Relaxed crystal structures

CoMoTeO6 (P21212), relaxed in r2SCAN+rVV10:
{"group": "P2_12_12", "cell": {"a": 5.045, "b": 5.208, "c": 8.742}, "sites": [["Co", "2a", 0, 0, 0.0239], ["Mo", "2b", 0, 0.5, 0.6918], ["Te", "2b", 0, 0.5, 0.2496], ["O", "4c", 0.1555, 0.7127, 0.5725], ["O", "4c", 0.2205, 0.3181, 0.1085], ["O", "4c", 0.2428, 0.8163, 0.2026]]}

KCo2TeO6 (P6322), relaxed in r2SCAN+rVV10:
{"group": "P6_322", "cell": {"a": 5.101, "c": 12.656}, "sites": [["K", "2a", 0, 0, 0], ["Co", "2b", 0, 0, 0.25], ["Te", "2c", "1/3", "2/3", 0.25], ["Co", "2d", "2/3", "1/3", 0.25], ["O", "12i", 0.3553, 0.3511, 0.1697]]}

Sr2CoTeO6 (P21/c), relaxed in r2SCAN+rVV10:
{"group": "P2_1/n", "cell": {"a": 5.632, "b": 5.591, "c": 7.89, "beta": 90.11}, "sites": [["Co", "2a", 0, 0, 0], ["Te", "2d", 0, 0, 0.5], ["Sr", "4e", 0.5025, -0.0124, 0.2499], ["O", "4e", 0.0548, 1.0048, 0.259], ["O", "4e", 0.2421, 0.2769, 0.9717], ["O", "4e", 0.279, 0.7601, 0.9714]]}

Sr3Co2Te2O12 (P1), relaxed in r2SCAN+rVV10:
{"group": "P1", "cell": {"a": 5.45, "b": 5.535, "c": 9.473, "alpha": 89.24, "beta": 73.6, "gamma": 60.81}, "sites": [["Sr", "1a", 0, 0, 0], ["Sr", "1a", 0.0113, 0.5059, 0.5166], ["Sr", "1a", 0.508, 0.7554, 0.2615], ["Co", "1a", 0.2483, 0.8877, 0.6435], ["Co", "1a", 0.2637, 0.3704, 0.1217], ["Te", "1a", 0.751, 0.6232, 0.8793], ["Te", "1a", 0.7619, 0.1324, 0.3864], ["O", "1a", 0.0164, 0.7323, 0.77], ["O", "1a", 0.0208, 0.9704, 0.5056], ["O", "1a", 0.0445, 0.2446, 0.2719], ["O", "1a", 0.4634, 0.5163, 0.9971], ["O", "1a", 0.4904, 0.0218, 0.4898], ["O", "1a", 0.5052, 0.7807, 0.752], ["O", "1a", 0.508, 0.9701, 0.0152], ["O", "1a", 0.5416, 0.4976, 0.4958], ["O", "1a", 0.5492, 0.27, 0.2446], ["O", "1a", 0.9503, 0.4822, 0.0246], ["O", "1a", 0.9626, 0.2697, 0.7602], ["O", "1a", 0.9986, 0.7753, 0.2584]]}

Co2TeO6 (P312), relaxed in r2SCAN+rVV10:
{"group": "P312", "cell": {"a": 4.9, "c": 4.326}, "sites": [["Co", "1a", 0, 0, 0], ["Co", "1d", "1/3", "2/3", 0.5], ["Te", "1f", "2/3", "1/3", 0.5], ["O", "6l", 0.3437, 0.3513, 0.2611]]}

Co3H3Te2O12 (P1), relaxed in r2SCAN+rVV10:
{"group": "P1", "cell": {"a": 4.992, "b": 4.953, "c": 9.025, "alpha": 81.1, "beta": 103.27, "gamma": 119.6}, "sites": [["Co", "1a", 0, 0, 0], ["Co", "1a", 0.4238, 0.6377, 0.2483], ["Co", "1a", 0.5819, 0.3505, 0.76], ["Te", "1a", 0.7541, 0.3141, 0.2398], ["Te", "1a", 0.2583, 0.6906, 0.763], ["O", "1a", 0.3827, 0.3323, 0.1292], ["O", "1a", 0.7014, 0.9803, 0.1342], ["O", "1a", 0.0562, 0.649, 0.1309], ["O", "1a", 0.7576, 0.5888, 0.3656], ["O", "1a", 0.1398, 0.3249, 0.3649], ["O", "1a", 0.5041, 0.9584, 0.3671], ["O", "1a", 0.2484, 0.4019, 0.6426], ["O", "1a", 0.8617, 0.6638, 0.6427], ["O", "1a", 0.4962, 0.0381, 0.6382], ["O", "1a", 0.6254, 0.6648, 0.8783], ["O", "1a", 0.3042, 0.014, 0.8762], ["O", "1a", 0.9524, 0.3478, 0.8748], ["H", "1a", 0.1822, 0.3666, 0.4793], ["H", "1a", 0.82, 0.6179, 0.5297], ["H", "1a", 0.5053, 0.9845, 0.4779]]}

Li3Co3Te2O12 (P-1), relaxed in r2SCAN+rVV10:
{"group": "P-1", "cell": {"a": 4.976, "b": 4.932, "c": 9.176, "alpha": 95.77, "beta": 79.24, "gamma": 119.79}, "sites": [["Co", "1a", 0, 0, 0], ["Co", "2i", 0.2483, 0.6691, 0.2383], ["Te", "2i", 0.587, 0.3382, 0.233], ["O", "2i", 0.29, 0.3448, 0.1243], ["O", "2i", 0.6103, 0.9939, 0.1254], ["O", "2i", 0.9628, 0.6683, 0.1246], ["O", "2i", 0.4937, 0.6271, 0.3586], ["O", "2i", 0.8779, 0.3834, 0.3593], ["O", "2i", 0.2522, 0.0046, 0.3614], ["Li", "1f", 0.5, 0, 0.5], ["Li", "2i", 0.1252, 0.3017, 0.4913]]}

Na3Co3Te2O12 (P-1), relaxed in r2SCAN+rVV10:
{"group": "P-1", "cell": {"a": 5.038, "b": 5.027, "c": 9.67, "alpha": 95.55, "beta": 79.84, "gamma": 120.26}, "sites": [["Co", "1a", 0, 0, 0], ["Co", "2i", 0.2601, 0.666, 0.2233], ["Te", "2i", 0.5969, 0.3365, 0.2169], ["O", "2i", 0.2981, 0.3427, 0.1161], ["O", "2i", 0.6175, 0.9902, 0.1162], ["O", "2i", 0.9699, 0.6627, 0.1165], ["O", "2i", 0.511, 0.6253, 0.3371], ["O", "2i", 0.8893, 0.3779, 0.3359], ["O", "2i", 0.263, 0.001, 0.3333], ["Na", "1f", 0.5, 0, 0.5], ["Na", "2i", 0.1386, 0.2984, 0.4976]]}

Li3Co3Te2O12 (P-1), relaxed in r2SCAN+U:
{"group": "P-1", "cell": {"a": 4.99, "b": 4.949, "c": 9.239, "alpha": 95.69, "beta": 79.19, "gamma": 119.71}, "sites": [["Co", "1a", 0, 0, 0], ["Co", "2i", 0.2491, 0.6703, 0.2382], ["Te", "2i", 0.5864, 0.3387, 0.2338], ["O", "2i", 0.2924, 0.3423, 0.1248], ["O", "2i", 0.6144, 0.9984, 0.1256], ["O", "2i", 0.9586, 0.6689, 0.1249], ["O", "2i", 0.492, 0.6252, 0.3582], ["O", "2i", 0.8772, 0.3853, 0.3586], ["O", "2i", 0.255, 0.0064, 0.3614], ["Li", "1f", 0.5, 0, 0.5], ["Li", "2i", 0.1259, 0.3026, 0.4913]]}
